Relaxed surfaces of FeCrO3 (R3c)

Miller indices refer to the conventional cell with roughly a = 5.0 Å, c = 13.6 Å. A slab's termination, or an adsorbate's site, needn't be the most stable one. Unless it was free, the lattice is the bulk crystal's, which may come from another functional.

A (01-12) slab (6 Cr, 6 Fe and 18 O atoms), relaxed in r2SCAN+U with the first 10 atoms held:
30
Lattice="5.0268 0 0 0 5.381 0 0 0 23.8398" pbc="T T F"
O 3.308 1.168 10.806
O 4.232 3.858 10.806
Cr 0 2.056 11.201
Cr 2.513 4.746 11.201
O 0.986 0.483 11.875
O 1.528 3.174 11.875
Fe 2.513 1.708 12.702
Fe 0 4.399 12.702
O 4.294 2.431 13.034
O 3.246 5.122 13.034
O 1.673 0.753 7.227
O 0.84 3.444 7.228
Cr 0.108 1.731 7.637
Cr 2.405 4.422 7.637
O 4.034 0.153 8.164
O 3.506 2.844 8.164
Fe 2.549 1.376 8.968
Fe 4.991 4.066 8.968
O 0.739 2.056 9.411
O 1.774 4.747 9.411
O 1.709 1.518 14.469
O 0.805 4.208 14.469
Cr 4.986 2.404 14.895
Cr 2.554 5.094 14.895
O 4.052 0.819 15.651
O 3.488 3.509 15.651
Fe 2.36 1.992 16.279
Fe 0.153 4.683 16.279
O 1.759 0.175 16.679
O 0.755 2.866 16.679

A (11-20) slab (10 Cr, 10 Fe and 30 O atoms), relaxed in r2SCAN+U:
50
Lattice="5.381 0 0 0.6851 7.3318 0 0 0 26.3052" pbc="T T F"
O 5.543 1.755 7.244
O 3.842 4.387 7.424
O 2.455 6.576 7.479
Cr 1.57 1.045 8.141
Fe 4.196 2.623 8.104
Cr 2.13 4.799 8.204
Fe 4.28 6.197 8.186
O 3.524 0.713 8.838
O 2.097 2.92 8.791
O 5.845 5.447 9.11
O 3.151 5.428 9.719
O 0.846 0.709 9.873
O 4.808 2.935 9.935
Cr 4.394 1.109 10.606
Fe 1.398 2.62 10.59
Cr 4.763 4.754 10.663
Fe 1.664 6.277 10.68
O 1.176 4.373 11.442
O 5.109 6.603 11.372
O 2.834 1.779 11.606
O 5.519 1.764 12.158
O 3.863 4.372 12.372
O 2.427 6.6 12.434
Cr 1.714 1.104 13.134
Fe 4.063 2.594 13.137
Cr 2.056 4.77 13.171
Fe 4.405 6.26 13.168
O 3.52 0.706 13.934
O 2.085 2.934 13.871
O 5.862 5.43 14.147
O 3.177 5.445 14.699
O 0.834 0.707 14.863
O 4.767 2.937 14.934
Cr 4.421 1.088 15.642
Fe 1.322 2.611 15.625
Cr 4.737 4.775 15.699
Fe 1.741 6.286 15.715
O 1.189 4.375 16.432
O 5.15 6.601 16.37
O 2.808 1.762 16.586
O 5.503 1.781 17.196
O 3.867 4.379 17.467
O 2.44 6.586 17.514
Cr 1.787 1.133 18.102
Fe 3.938 2.531 18.119
Cr 1.913 4.711 18.164
Fe 4.539 6.289 18.201
O 2.112 2.91 18.826
O 3.499 0.721 18.881
O 5.886 5.422 19.061

A (0001) slab (6 Cr, 6 Fe and 18 O atoms, net moment 0.2 μB), relaxed in r2SCAN+U with the first 12 atoms held:
30
Lattice="5.0268 0 0 -2.5134 4.3533 0 0 0 27.3571" pbc="T T F"
Cr 0 0 11.155
Fe 0 2.902 11.671
O 1.528 0.036 12.459
O 4.232 1.305 12.459
O 1.781 3.012 12.459
Cr 2.513 1.451 13.42
Fe 0 0 13.937
O 3.246 0.11 14.725
O 0.986 1.487 14.725
O 3.308 2.756 14.725
Cr 0 2.902 15.686
Fe 2.513 1.451 16.203
Fe 0 0 7.721
O 1.793 0.021 7.979
O 4.112 1.542 7.979
O 1.635 2.79 7.979
Cr 0 2.902 8.953
Fe 2.513 1.451 9.192
O 0.759 1.544 10.212
O -1.556 2.924 10.212
O 0.797 4.239 10.212
O -0.736 1.536 17.033
O 1.551 2.948 17.033
O -0.815 4.223 17.033
Cr 0 0 18.064
Fe 0 2.902 18.391
O 3.448 0.001 19.305
O 0.79 1.367 19.305
O 3.302 2.986 19.305
Cr 2.513 1.451 19.765

A (11-23) slab (10 Cr, 10 Fe and 30 O atoms), relaxed in r2SCAN+U with the first 15 atoms held:
50
Lattice="5.381 0 0 2.348 8.3841 0 0 0 25.019" pbc="T T F"
O 4.201 0.293 10.582
Cr 2.399 0.835 11.285
Fe 4.399 6.303 11.536
O 2.431 6.817 12.155
O 0.826 1.427 12.322
Cr 5.089 3.096 12.384
O 1.511 3.983 12.376
Fe 4.742 0.179 12.635
O 3.516 1.915 12.559
O 5.122 7.759 12.613
O 4.201 4.814 12.78
Cr 2.399 5.356 13.483
Fe 2.051 2.44 13.734
O 5.465 2.953 14.353
O 6.207 5.948 14.52
Fe 6.613 5.855 7.54
O 4.73 6.144 7.762
O 0.698 1.355 7.977
O 3.109 0.784 8.059
O 3.726 3.252 8.054
Fe 4.048 7.851 8.241
Cr 2.14 2.397 8.283
O 2.219 7.224 8.282
O 6.498 4.088 8.369
Fe 4.55 1.605 9.064
Cr 4.663 4.64 9.063
O 2.276 2.32 10.051
O 3.146 5.283 10.147
Cr 2.072 6.983 10.188
O 3.865 7.856 10.21
O 5.052 3.185 10.398
Fe 1.6 4.128 10.435
O 5.839 5.783 10.361
O 4.54 0.133 14.618
Cr 5.119 7.61 14.552
O 3.541 6.446 14.737
O 2.785 3.886 14.814
Fe 4.749 4.688 14.75
O 1.841 0.939 14.939
Cr 5.39 1.57 15.804
Fe 2.165 7.069 15.925
O 5.485 7.464 16.632
Cr 2.746 3.696 16.701
O 4.475 4.674 16.73
O 3.776 2.049 16.754
Fe 2.28 0.876 16.864
O 0.504 0.052 17.002
O 1.254 2.568 16.986
O 1.903 5.46 17.187
Cr 5.556 5.829 17.454
